Relaxed structures: amorphous SiO2/HfO2 with an oxide layer of 50% Tc and 50% Zr

Each slab has the added oxide between SiO2 below and HfO2 above. Learned potentials melted, quenched and relaxed it. DFT then relaxed only its middle, for up to 12 steps.

A slab (Hf24O118Si24Tc4Zr4), relaxed in r2SCAN:
174
Lattice="10.5 0 0 0 10.5 0 0 0 31" pbc="T T F"
O 7.487 4.775 5.383
O 4.785 4.361 5.492
O 6.222 2.207 5.655
O 9.976 4.324 5.816
O 9.567 6.902 5.848
O 2.153 3.563 5.852
Si 6.265 3.812 5.941
O 0.274 1.742 6.142
Si 8.825 5.439 6.146
O 1.538 8.068 6.068
O 9.984 9.557 6.237
O 6.051 10.086 6.215
O 8.296 1.01 6.309
Si 0.625 3.317 6.386
Si 3.409 4.463 6.375
O 2.889 5.972 6.397
O 4.306 8.141 6.472
Si 6.728 1.001 6.639
Si 10.488 8.053 6.586
Si 9.77 0.587 6.73
Si 2.859 7.511 6.837
Si 5.507 8.925 7.218
O 6.395 3.799 7.562
O 8.242 5.737 7.632
O 6.797 7.999 7.656
O 0.604 3.731 7.941
O 3.838 4.085 7.909
O 0.049 7.833 8.238
O 9.853 0.628 8.337
O 6.477 1.127 8.267
Si 7.15 6.618 8.45
O 2.609 7.785 8.421
O 4.895 9.647 8.537
Si 5.287 4.387 8.571
O 5.663 5.964 8.637
O 1.345 5.608 9.191
Si 1.287 7.235 9.155
Si 5.392 0.487 9.259
O 4.101 1.425 9.286
Si 0.341 4.321 9.405
O 1.561 0.834 9.631
Si 10.485 1.202 9.729
O 7.619 6.976 9.939
O 10.478 2.846 10.121
O 5.149 3.934 10.133
O 9.7 5.167 10.232
Si 2.85 1.542 10.285
O 2.606 3.161 10.426
O 6.034 0.269 10.715
O 1.497 7.676 10.707
O 3.231 5.572 11.047
O 9.767 0.732 11.092
Si 3.815 4.068 11.088
Si 7.4 7.25 11.504
O 3.229 0.946 11.724
Si 2.142 6.568 11.729
O 7.46 8.834 11.805
Si 9.76 5.413 11.852
O 5.909 6.762 12.074
Si 6.3 9.933 12.06
O 8.646 6.531 12.242
O 0.819 5.781 12.267
O 4.958 9.136 12.531
Zr 9.891 2.161 12.558
O 4.045 3.519 12.586
O 9.361 4.047 12.572
O 3.152 7.272 12.814
Si 4.736 7.591 12.89
O 6.698 0.411 13.253
O 1.194 2.366 13.278
Zr 3.058 1.948 13.437
O 8.797 1.646 14.09
O 2.733 10.454 14.194
O 6.612 4.901 14.479
O 5.14 7.296 14.502
O 0.191 9.496 14.505
Si 7.519 0.831 14.597
O 0.5 6.591 14.794
O 7.909 7.144 15.115
O 6.358 1.847 15.294
Tc 6.472 6.341 15.281
Tc 1.544 9.959 15.401
O 3.655 2.158 15.489
O 7.847 10.174 15.63
O 2.247 4.742 15.688
O 9.615 4.561 15.864
Tc 0.608 5.418 15.974
O 1.263 0.905 16.231
O 2.438 8.695 16.248
O 4.869 10.329 16.24
Tc 5.059 1.452 16.517
O 4.85 3.731 16.938
O 6.183 5.982 17.008
O 0.209 9.177 17.243
Hf 2.761 3.421 17.328
O 0.819 3.475 17.306
Zr 8.884 9.857 17.384
O 7.475 3.778 17.472
O 0.598 6.303 17.475
O 9.03 1.466 17.58
Si 6.066 4.402 17.735
O 7.884 8.156 17.788
O 6.125 1.452 17.914
O 3.559 1.625 17.942
Zr 9.444 3.275 18.002
O 3.382 6.993 17.962
Hf 1.696 8.027 18.172
O 2.743 4.421 19.078
O 5.565 4.697 19.254
O 8.73 5.18 19.321
Hf 7.872 7.016 19.366
O 2.365 9.624 19.36
O 8.494 10.332 19.425
O 5.739 7.218 19.643
O 5.407 10.07 19.631
Hf 3.905 6.284 19.696
Hf 3.596 0.752 19.861
Hf 6.904 0.971 19.922
O 10.385 3.158 19.884
O 9.667 7.884 19.865
O 1.861 7.114 20.03
O 5.126 2.01 20.522
O 7.591 2.755 20.567
O 2.312 1.98 20.682
Hf 1.885 3.832 20.869
Hf 9.074 4.184 21.036
Hf 5.73 3.807 21.131
Hf 5.606 8.691 21.108
Hf 9.076 9.275 21.079
O 7.507 7.933 21.184
Hf 2.159 8.733 21.214
O 3.917 7.587 21.339
O 3.833 4.748 21.433
O 7.258 5.059 21.647
O 0.432 9.871 21.611
O 3.722 10.13 21.613
O 7.217 10.422 21.627
O 0.354 4.959 21.663
O 2.075 3.75 23.26
O 5.577 3.747 23.259
O 9.072 3.749 23.257
O 2.079 9 23.264
O 5.572 8.998 23.258
O 9.074 8.998 23.261
O 2.074 1.027 23.456
O 5.572 1.026 23.457
O 9.074 1.024 23.455
O 2.075 6.278 23.455
O 5.575 6.275 23.452
O 9.075 6.277 23.455
Hf 0.324 5.165 23.742
Hf 3.824 5.163 23.741
Hf 7.324 5.163 23.741
Hf 0.324 10.414 23.745
Hf 3.823 10.412 23.746
Hf 7.322 10.413 23.743
Hf 2.074 2.5 24.845
Hf 5.574 2.501 24.845
Hf 9.073 2.501 24.842
Hf 2.076 7.749 24.847
Hf 5.575 7.75 24.843
Hf 9.075 7.75 24.846
O 0.321 3.797 25.216
O 3.825 3.795 25.217
O 7.324 3.797 25.219
O 0.323 9.046 25.22
O 3.828 9.045 25.223
O 7.322 9.046 25.217
O 0.323 1.355 25.27
O 3.822 1.354 25.271
O 7.324 1.355 25.267
O 0.325 6.604 25.269
O 3.826 6.602 25.267
O 7.325 6.604 25.267

A slab (Hf24O118Si24Tc4Zr4), relaxed in r2SCAN:
174
Lattice="10.5 0 0 0 10.5 0 0 0 31" pbc="T T F"
O 8.751 1.072 5.329
O 0.899 1.515 5.446
O 9.747 3.645 5.537
O 7.981 8.925 5.606
O 6.188 0.344 5.807
O 9.071 6.394 5.813
O 3.649 1.097 5.861
Si 9.928 2.061 5.917
Si 7.746 10.481 6.046
O 7.373 4.471 6.185
Si 8.949 4.845 6.318
Si 2.13 1.106 6.444
Si 8.864 7.868 6.488
O 10.311 8.581 6.567
Si 5.07 1.144 6.659
O 5.533 2.681 6.825
O 1.906 10.106 7.021
Si 6.373 3.944 7.336
O 9.815 1.931 7.546
O 2.064 2.247 7.578
O 8.029 0.079 7.652
O 5.334 5.141 7.677
Si 0.784 9.171 7.704
O 9.45 4.824 7.875
O 8.181 7.773 7.973
O 4.922 0.519 8.159
O 1.421 7.861 8.39
Si 9.256 0.728 8.485
O 7.304 3.575 8.63
O 10.433 10.126 8.716
O 3.167 4.187 8.826
Si 4.35 5.271 8.945
Si 2.384 2.801 9.041
O 3.718 6.763 9.025
Si 8.462 4.562 9.148
O 3.328 9.433 9.316
Si 2.711 7.958 9.373
Si 4.135 0.305 9.52
Si 8.055 7.463 9.542
O 7.711 5.89 9.648
O 3.232 1.626 9.799
O 1.141 3.071 10.025
O 9.061 1.076 10.069
O 6.87 8.254 10.294
O 9.245 3.912 10.354
O 9.445 7.719 10.354
O 4.826 5.029 10.507
O 5.168 0.145 10.745
O 0.793 5.56 10.704
Si 0.238 4.065 10.918
O 2.201 7.837 10.882
Si 9.674 0.732 11.562
Si 1.537 6.614 11.676
O 0.781 0.987 11.868
Si 9.57 8.082 11.947
Si 4.344 5.429 12.028
O 9.457 9.696 11.996
Zr 6.486 8.095 12.226
Si 4.827 0.282 12.331
O 2.771 5.789 12.308
O 3.218 0.015 12.463
O 8.868 1.736 12.538
O 0.066 3.759 12.489
O 5.235 6.671 12.479
O 0.399 7.365 12.576
O 8.293 7.524 12.759
Si 1.994 0.97 12.928
O 5.188 1.739 12.881
O 4.619 4.231 13.047
O 5.697 9.675 13.085
O 2.662 2.414 13.263
Si 9.446 2.981 13.415
Si 4.224 2.798 13.635
O 8.241 3.927 13.949
O 1.505 0.326 14.376
O 10.238 2.409 14.691
O 2.469 8.421 14.942
O 9.737 8.926 14.994
O 4.51 2.692 15.214
O 4.976 7.27 15.312
O 8.202 6.704 15.654
Tc 2.292 9.876 15.744
Zr 7.823 4.501 15.812
O 7.801 0.245 16.081
Tc 9.5 7.743 16.148
O 1.773 4.415 16.189
O 3.918 10.229 16.269
Zr 0.598 2.878 16.42
O 0.44 6.838 16.365
O 9.505 4.412 16.614
O 2.143 1.573 16.715
O 7.293 2.826 16.725
O 5.959 5.336 16.834
Tc 4.974 6.77 16.905
Zr 4.11 1.891 16.988
O 1.264 9.495 17.024
O 3.238 6.614 17.195
Tc 7.758 1.171 17.477
O 5.895 8.089 17.596
O 9.46 1.809 17.716
O 9.109 8.424 17.687
Hf 1.53 5.53 17.796
O 5.894 1.345 18.007
O 4.123 3.37 18.261
O 0.769 3.674 18.427
O 7.781 10.41 18.738
O 4.801 6.419 19.206
O 0.335 6.614 19.198
O 7.771 6.654 19.428
O 3.818 1.286 19.471
O 0.922 1.41 19.555
O 2.476 5.108 19.568
O 7.757 2.176 19.686
Hf 5.596 2.607 19.741
Hf 9.823 2.728 19.745
Hf 6.081 7.873 19.736
Hf 2.444 2.886 19.777
Hf 9.328 7.899 19.797
O 5.124 9.483 20.017
O 9.848 9.736 20.286
O 6.249 4.346 20.485
O 9.267 4.494 20.475
O 7.616 8.841 20.774
Hf 7.835 0.341 20.877
O 4.026 3.529 20.884
Hf 4.179 5.516 20.883
O 0.956 3.601 20.992
Hf 0.806 5.556 20.997
O 2.368 9.446 20.975
Hf 3.971 0.077 21.085
Hf 0.887 0.188 21.122
Hf 7.693 5.455 21.068
O 5.96 1.275 21.384
O 9.491 1.491 21.509
O 5.916 6.757 21.532
O 9.563 6.828 21.537
O 2.469 1.522 21.62
O 2.504 6.512 21.617
O 0.729 0.267 23.201
O 4.23 0.262 23.199
O 7.734 0.261 23.2
O 0.737 5.518 23.206
O 4.229 5.511 23.204
O 7.73 5.512 23.201
O 0.732 2.795 23.392
O 4.231 2.788 23.396
O 7.733 2.788 23.395
O 0.733 8.044 23.395
O 4.231 8.037 23.398
O 7.733 8.038 23.396
Hf 2.479 1.677 23.682
Hf 5.981 1.675 23.683
Hf 9.483 1.676 23.685
Hf 2.481 6.925 23.69
Hf 5.981 6.924 23.687
Hf 9.484 6.927 23.686
Hf 0.733 4.261 24.787
Hf 4.231 4.26 24.787
Hf 7.732 4.259 24.785
Hf 0.733 9.513 24.785
Hf 4.233 9.511 24.784
Hf 7.734 9.511 24.785
O 2.48 0.306 25.154
O 5.981 0.303 25.156
O 9.48 0.304 25.16
O 2.48 3.112 25.211
O 5.982 3.111 25.209
O 9.484 3.112 25.213
O 2.482 5.554 25.166
O 5.98 5.553 25.159
O 9.479 5.553 25.157
O 2.482 8.365 25.214
O 5.983 8.363 25.21
O 9.484 8.362 25.212

A slab (Hf24O118Si24Tc4Zr4), relaxed in r2SCAN:
174
Lattice="10.5 0 0 0 10.5 0 0 0 32" pbc="T T F"
O 8.5 3.417 5.457
O 6.526 1.433 5.975
Si 7.221 2.867 6.377
O 3.839 0.305 6.545
O 5.876 3.805 6.59
Si 9.366 3.855 6.846
Si 5.399 0.698 6.942
O 9.153 5.465 6.999
O 0.466 3.497 7.066
O 6.089 9.77 7.209
O 1.533 9.385 7.396
Si 2.679 0.043 7.693
O 8.234 2.994 7.729
O 3.312 3.668 7.69
O 7.688 7.738 7.787
O 1.906 1.447 7.925
Si 4.943 3.433 7.9
Si 1.785 3.06 7.992
O 5.182 1.82 8.132
Si 8.811 6.591 8.12
O 10.291 7.312 8.312
Si 6.584 8.789 8.377
Si 1.046 8.331 8.575
O 2.461 7.602 9.018
O 5.242 8.067 8.999
O 3.459 9.999 9.039
O 5.672 4.279 9.08
O 8.081 5.749 9.317
O 7.314 9.8 9.426
O 1.367 3.552 9.488
Si 3.756 8.474 9.571
O 0.505 9.265 9.789
Si 7.047 4.631 9.886
O 7.769 3.22 10.281
Si 1.445 3.38 11.131
Si 7.498 9.838 11.051
O 3.782 8.424 11.164
O 6.706 5.305 11.337
Si 0.006 8.957 11.29
O 5.522 2.543 11.412
O 8.904 9.156 11.446
Si 7.129 2.422 11.547
O 2.987 3.09 11.51
O 0.31 7.38 11.509
O 7.545 0.873 11.564
O 6.312 8.962 11.736
O 0.576 2.143 11.802
O 0.969 4.8 11.77
Si 4.879 8.508 12.341
O 0.772 9.983 12.292
Si 4.338 3.056 12.388
Si 0.14 6.04 12.409
O 9.088 5.574 12.468
Si 7.632 4.962 12.633
O 7.616 3.333 12.84
O 4.593 4.555 12.942
Si 0.623 0.976 12.979
O 4.89 7.071 13.075
O 4.391 9.529 13.483
O 4.362 2.102 13.66
O 9.686 0.849 13.793
Si 5.205 5.703 13.865
O 6.884 5.719 13.892
O 0.541 6.481 13.893
O 1.765 1.269 14.057
O 7.446 9.804 14.373
Si 8.945 10.318 14.779
O 9.593 8.786 14.896
O 2.722 8.213 15.035
Si 4.122 9.01 15.015
Hf 3.4 1.546 15.244
Zr 7.336 8.088 15.345
O 4.835 5.47 15.418
Zr 0.857 7.764 15.358
O 5.405 8.133 15.496
O 3.997 10.338 15.901
O 1.808 5.803 15.953
O 8.598 6.346 16.037
O 8.788 0.424 16.293
O 0.989 10.009 16.283
O 4.573 2.628 16.492
O 2.027 1.922 16.851
O 7.227 4.177 17.102
O 10.017 4.218 17.103
Zr 4.994 4.362 17.082
O 7.651 8.749 17.149
Tc 8.643 5.148 17.285
O 0.578 7.267 17.368
Tc 1.056 0.672 17.567
Tc 2.191 5.954 17.64
O 3.447 7.057 17.742
Si 8.512 10.05 17.66
O 2.92 4.396 17.842
O 10.244 1.584 18.078
O 9.923 9.472 18.266
O 8.666 5.927 18.843
O 7.856 0.325 18.907
O 5.243 5.012 18.94
O 1.904 0.076 18.963
O 4.852 10.318 18.967
O 1.322 5.977 19.273
Zr 10.354 7.727 19.301
O 6.087 1.705 20.414
Tc 4.935 0.408 20.512
O 3.384 1.425 20.629
O 8.869 8.547 20.645
O 1.026 8.617 20.602
Hf 8.41 0.01 20.799
O 3.181 4.029 20.922
Hf 5.035 5.158 20.868
O 10.29 0.79 20.953
O 6.862 4.044 20.996
O 10.152 6.418 20.995
Hf 1.706 0.06 21.122
O 10.243 3.942 21.07
O 3.593 9.587 21.223
O 6.373 9.804 21.208
O 3.528 6.506 21.289
O 6.537 6.543 21.299
Hf 1.53 5.302 21.367
Hf 8.43 5.316 21.487
O 8.278 1.557 22.194
Hf 10.196 2.498 22.397
Hf 10.205 7.975 22.432
O 1.587 1.561 22.509
Hf 3.297 2.708 22.46
Hf 6.614 2.674 22.474
Hf 3.146 8.045 22.481
Hf 6.9 8.145 22.454
O 4.961 1.481 22.634
O 1.421 6.785 22.73
O 4.99 4.104 22.858
O 8.534 6.778 22.865
O 1.457 9.374 22.9
O 8.565 9.397 22.916
O 1.542 4.03 22.958
O 8.499 3.98 22.986
O 5.024 8.571 23.033
O 3.254 2.851 24.592
O 6.75 2.854 24.595
O 10.256 2.858 24.591
O 3.255 8.102 24.584
O 6.755 8.106 24.588
O 10.255 8.108 24.592
O 3.256 0.129 24.786
O 6.757 0.134 24.781
O 10.256 0.134 24.778
O 3.254 5.376 24.78
O 6.756 5.381 24.782
O 10.254 5.385 24.789
Hf 1.502 4.266 25.074
Hf 5.005 4.262 25.073
Hf 8.505 4.268 25.076
Hf 1.505 9.516 25.07
Hf 5.006 9.516 25.07
Hf 8.506 9.517 25.07
Hf 3.255 1.6 26.177
Hf 6.756 1.599 26.176
Hf 10.257 1.601 26.172
Hf 3.256 6.85 26.167
Hf 6.756 6.852 26.171
Hf 10.256 6.855 26.177
O 1.501 2.893 26.549
O 8.507 2.893 26.546
O 1.507 8.145 26.543
O 5.004 8.145 26.542
O 8.505 8.147 26.544
O 1.504 0.451 26.599
O 5.008 0.453 26.598
O 8.506 0.451 26.598
O 5.001 2.895 26.552
O 1.507 5.704 26.6
O 5.005 5.703 26.594
O 8.503 5.705 26.605

A slab (Hf24O118Si24Tc4Zr4), relaxed in r2SCAN:
174
Lattice="10.5 0 0 0 10.5 0 0 0 31" pbc="T T F"
O 1.021 2.878 5.45
O 8.848 3.365 5.429
O 9.662 0.844 5.58
O 3.728 3.622 5.615
O 1.872 5.429 5.636
O 8.934 8.699 5.577
O 8.555 5.945 5.659
O 5.6 1.878 5.918
O 6.349 4.383 5.911
Si 10.038 2.383 5.969
Si 2.183 3.877 6.045
Si 7.954 4.515 6.176
O 3.03 7.819 6.264
Si 8.817 10.15 6.312
Si 5.149 3.364 6.363
Si 9.135 7.288 6.378
O 4.617 9.996 6.432
O 7.244 10.468 6.428
Si 1.817 6.752 6.592
O 0.26 7.228 6.556
Si 5.798 0.552 6.808
Si 4.233 8.568 7.099
O 5.679 7.827 7.294
O 10.024 2.492 7.597
O 2.139 3.711 7.666
O 8.223 7.359 7.737
O 8.171 4.303 7.791
O 9.385 9.998 7.813
O 4.959 3.397 7.991
O 2.187 6.271 8.103
O 5.723 0.973 8.39
Si 9.48 3.697 8.539
Si 6.803 7.678 8.463
O 0.044 4.913 8.642
O 3.749 8.803 8.613
O 1.15 9.013 8.61
Si 1.66 4.864 8.698
Si 10.202 9.527 9.094
Si 5.336 2.377 9.24
O 6.942 9.101 9.231
Si 2.451 8.804 9.549
O 6.368 6.619 9.598
O 9.068 2.739 9.79
O 10.469 0.452 9.87
O 9.357 8.618 10.127
O 4.082 1.981 10.206
O 2.22 4.611 10.177
O 6.395 3.173 10.285
O 2.393 7.485 10.48
Si 7.877 9.198 10.549
Si 9.328 1.329 10.552
O 2.392 10.005 10.611
O 8.069 0.307 10.848
Si 6.195 6.901 11.201
Si 6.998 3.943 11.649
O 7.231 8.134 11.606
O 8.635 4.266 11.75
O 4.743 7.411 11.652
Si 3.784 1.932 11.824
Si 2.26 4.555 11.803
O 6.396 5.442 11.843
Si 3.152 7.393 11.916
O 9.864 1.903 11.998
O 3.377 3.469 12.229
Si 2.034 10.07 12.204
O 0.749 4.179 12.271
O 2.526 1.097 12.448
Si 9.822 3.498 12.52
O 2.662 5.965 12.499
O 5.02 1.241 12.56
O 2.777 8.716 12.798
O 0.54 10.077 12.802
O 6.783 3.076 12.967
O 8.08 0.434 13.702
Zr 9.941 0.763 13.998
Zr 6.395 1.411 13.993
O 9.662 3.08 14.078
O 9.795 9.384 15.142
O 5 0.259 15.294
O 7.838 5.103 15.347
O 7.326 7.885 15.349
O 2.202 0.747 15.44
O 6.997 2.388 15.649
O 9.953 1.478 15.972
Zr 8.662 3.245 15.958
O 2.531 4.375 15.984
O 5.306 6.158 16.049
Tc 6.959 6.426 16.117
Tc 3.646 0.645 16.343
O 10.436 4.843 16.607
Tc 9.683 9.041 16.832
O 3.964 2.145 17.022
O 9.933 7.405 17.013
Tc 1.518 4.757 17.258
O 8.242 9.665 17.557
O 0.486 9.945 17.561
O 3.383 10.025 17.634
O 2.16 6.328 17.674
O 1.498 2.939 17.837
O 7.494 6.479 17.753
Hf 0.042 1.521 17.929
O 8.929 2.843 17.91
O 1.476 1.061 19.443
O 1.424 4.766 19.364
O 9.438 0.95 19.53
O 6.89 1.185 19.606
O 3.902 4.647 19.599
O 6.726 4.639 19.563
O 4.001 8.144 19.622
O 1.525 8.207 19.602
O 6.75 8.209 19.632
O 9.243 8.169 19.645
O 3.976 1.2 19.7
O 9.205 4.776 19.685
Zr 2.749 2.893 19.865
Hf 7.918 3.013 19.873
Hf 7.898 6.441 19.932
Hf 2.686 6.491 19.874
Hf 2.77 9.856 19.893
Hf 7.901 9.872 19.945
Hf 5.41 1.193 21.131
Hf 0.071 4.703 21.1
Hf 5.311 4.665 21.098
Hf 0.114 8.167 21.106
Hf 5.347 8.164 21.132
Hf 0.151 1.1 21.175
O 1.226 2.926 21.208
O 1.242 6.384 21.318
O 6.463 2.943 21.376
O 6.469 6.398 21.368
O 1.282 9.932 21.381
O 6.481 9.935 21.408
O 9.196 2.863 21.494
O 3.934 2.947 21.583
O 3.94 6.415 21.554
O 9.209 6.449 21.587
O 3.956 9.891 21.559
O 9.203 9.944 21.571
O 10.338 1.171 23.234
O 10.338 4.666 23.238
O 10.339 8.172 23.236
O 5.091 1.174 23.254
O 5.089 4.673 23.253
O 5.091 8.168 23.252
O 2.563 1.17 23.441
O 7.809 1.167 23.438
O 2.564 4.667 23.444
O 7.809 4.669 23.431
O 2.565 8.172 23.443
O 7.81 8.167 23.428
Hf 3.681 2.918 23.739
Hf 8.927 2.919 23.716
Hf 3.681 6.42 23.736
Hf 8.929 6.418 23.716
Hf 3.679 9.921 23.736
Hf 8.927 9.918 23.715
Hf 1.086 1.168 24.824
Hf 6.346 1.167 24.835
Hf 1.09 4.665 24.826
Hf 6.346 4.668 24.833
Hf 1.09 8.169 24.824
Hf 6.347 8.165 24.831
O 5.051 2.922 25.213
O 7.494 2.919 25.249
O 10.296 2.918 25.191
O 5.05 6.42 25.212
O 7.495 6.418 25.247
O 10.297 6.419 25.19
O 5.05 9.921 25.208
O 7.494 9.912 25.249
O 10.294 9.924 25.19
O 2.238 2.916 25.26
O 2.236 6.418 25.253
O 2.235 9.919 25.257

A slab (Hf24O118Si24Tc4Zr4), relaxed in r2SCAN:
174
Lattice="10.5 0 0 0 10.5 0 0 0 31" pbc="T T F"
O 0.058 4.29 5.191
O 0.013 8.662 5.183
O 9.067 2.102 5.299
O 8.322 10.027 5.261
O 1.52 6.485 5.433
O 8.272 7.332 5.456
O 2.578 8.879 5.522
O 6.614 1.457 5.58
O 2.605 4.09 5.556
O 8.034 4.657 5.653
Si 9.034 8.709 5.832
Si 8.101 0.973 5.935
Si 9.26 3.594 5.859
Si 1.323 4.971 5.93
Si 1.286 8.006 5.911
O 4.821 10.1 5.946
O 4.25 2.17 6.04
O 4.728 7.453 6.077
Si 5.319 1.043 6.436
O 4.949 4.838 6.378
Si 3.943 8.838 6.372
Si 3.852 3.66 6.468
Si 8.076 6.075 6.46
Si 5.199 6.271 7.082
O 6.773 6.34 7.343
O 9.481 3.463 7.476
O 9.29 6.03 7.541
O 1.049 8.034 7.523
O 9.126 8.83 7.456
O 8.233 0.871 7.558
O 1.112 4.947 7.558
O 5.707 0.946 8.026
O 3.523 3.583 8.028
O 3.565 8.89 7.951
Si 10.117 4.784 8.18
O 4.507 6.543 8.53
Si 10.39 8.672 8.459
Si 7.152 0.854 8.777
O 1.491 1.993 8.805
O 0.356 10.087 9.086
Si 2.752 2.933 9.231
Si 3.844 7.898 9.23
O 10.036 7.668 9.669
O 7.403 10.046 9.726
Si 0.707 0.976 9.806
O 7.351 2.137 9.755
O 10.017 4.647 9.757
O 2.542 7.301 10.04
O 3.751 2.013 10.12
O 2.227 4.117 10.196
O 9.869 1.69 10.334
O 4.603 8.79 10.348
Si 8.431 2.042 10.964
O 1.663 0.75 11.106
Si 9.675 4.621 11.329
Si 9.833 7.578 11.261
Si 7.592 9.813 11.341
Si 3.097 1.438 11.492
Si 2.352 7.179 11.649
O 8.533 3.507 11.672
O 9.198 6.13 11.694
O 8.819 8.775 11.678
Si 2.077 4.179 11.798
O 7.991 0.805 11.938
O 0.801 7.62 11.984
Si 4.604 9.247 12.025
O 6.279 9.252 12.049
O 4.051 0.312 12.081
O 0.491 4.186 12.17
O 2.631 5.652 12.226
O 2.792 2.817 12.4
O 3.402 8.129 12.414
O 6.916 6.543 13.158
O 10.468 9.81 13.65
O 4.783 9.321 13.907
O 5.863 4.167 13.956
Tc 6.332 5.688 14.453
O 1.019 1.611 14.913
O 9.487 7.683 15.143
O 4.986 6.582 15.153
Tc 10.318 9.2 15.179
Zr 5.071 8.717 15.591
O 7.581 5.557 15.759
O 1.379 8.949 15.889
O 7.1 8.607 16.032
O 9.314 10.235 16.193
O 2.565 3.432 16.315
Tc 1.779 1.942 16.373
O 2.887 0.659 16.716
O 5.427 10.47 16.74
O 7.526 2.034 16.835
O 5.211 4.364 16.91
Zr 7.348 0.082 17.137
O 3.636 8.646 17.147
O 2.768 6.139 17.24
Zr 8.453 7.464 17.204
Zr 7.549 3.936 17.283
O 9.442 4.032 17.55
O 0.578 1.937 17.652
Tc 4.27 5.483 17.836
O 10.34 7.779 17.799
Hf 1.838 8.04 17.953
O 5.253 6.816 18.071
O 7.829 6.002 18.39
O 7.731 8.938 18.443
Hf 4.169 10.316 18.352
O 3.899 1.665 18.966
O 6.555 0.571 19.109
Hf 10.391 3.339 19.125
O 2.332 9.642 19.144
O 6.989 3.738 19.229
O 1.537 4.375 19.263
O 4.01 4.844 19.427
O 2.087 7.205 19.797
O 4.778 9.153 20.073
O 8.928 2.119 20.175
O 1.043 1.962 20.298
Hf 7.811 5.462 20.35
Hf 6.93 9.313 20.285
O 9.857 4.99 20.449
Hf 6.838 2.136 20.513
Hf 3.069 2.139 20.616
O 9.036 9.875 20.603
O 5.956 6.064 20.775
O 8.07 7.515 20.803
Hf 1.377 5.513 20.88
Hf 2.891 8.865 21.056
O 4.998 2.963 21.245
Hf 10.163 0.905 21.3
Hf 4.562 5.024 21.522
Hf 9.741 8.26 21.621
O 6.779 0.303 21.665
O 3.072 0.508 21.65
O 2.589 3.884 21.735
O 0.902 9.723 21.666
O 7.454 3.803 21.804
O 0.769 7.133 22.009
O 3.125 6.365 22.052
O 8.902 1.154 22.901
O 0.853 1.692 23.034
O 3.614 9.067 23.05
O 0.642 4.931 23.179
O 8.818 6.034 23.279
O 8.99 8.864 23.335
O 5.402 5.248 23.395
O 6.306 8.622 23.476
Hf 1.909 3.417 23.641
Hf 2.195 0.071 23.676
Hf 6.893 3.729 23.662
Hf 7.335 10.468 23.744
O 6.198 1.808 23.817
Hf 1.801 6.678 23.898
O 1.343 8.647 24.012
O 3.222 1.967 24.168
Hf 7.473 7.151 24.424
Hf 9.893 1.653 24.586
O 2.837 4.873 24.647
O 8.526 3.148 24.708
Hf 9.681 4.961 24.804
Hf 4.681 8.788 24.879
Hf 10.066 8.931 25.045
O 7.403 5.224 25.11
O 3.384 7.201 25.105
O 0.713 0.203 25.197
Hf 4.808 1.558 25.249
O 0.489 3.341 25.229
Hf 4.691 5.461 25.21
O 8.715 0.109 25.252
O 0.265 6.621 25.29
O 3.486 10.35 25.409
O 5.999 10.368 25.37
O 5.77 7.174 25.643
O 5.138 3.508 25.724
O 8.532 7.909 25.817
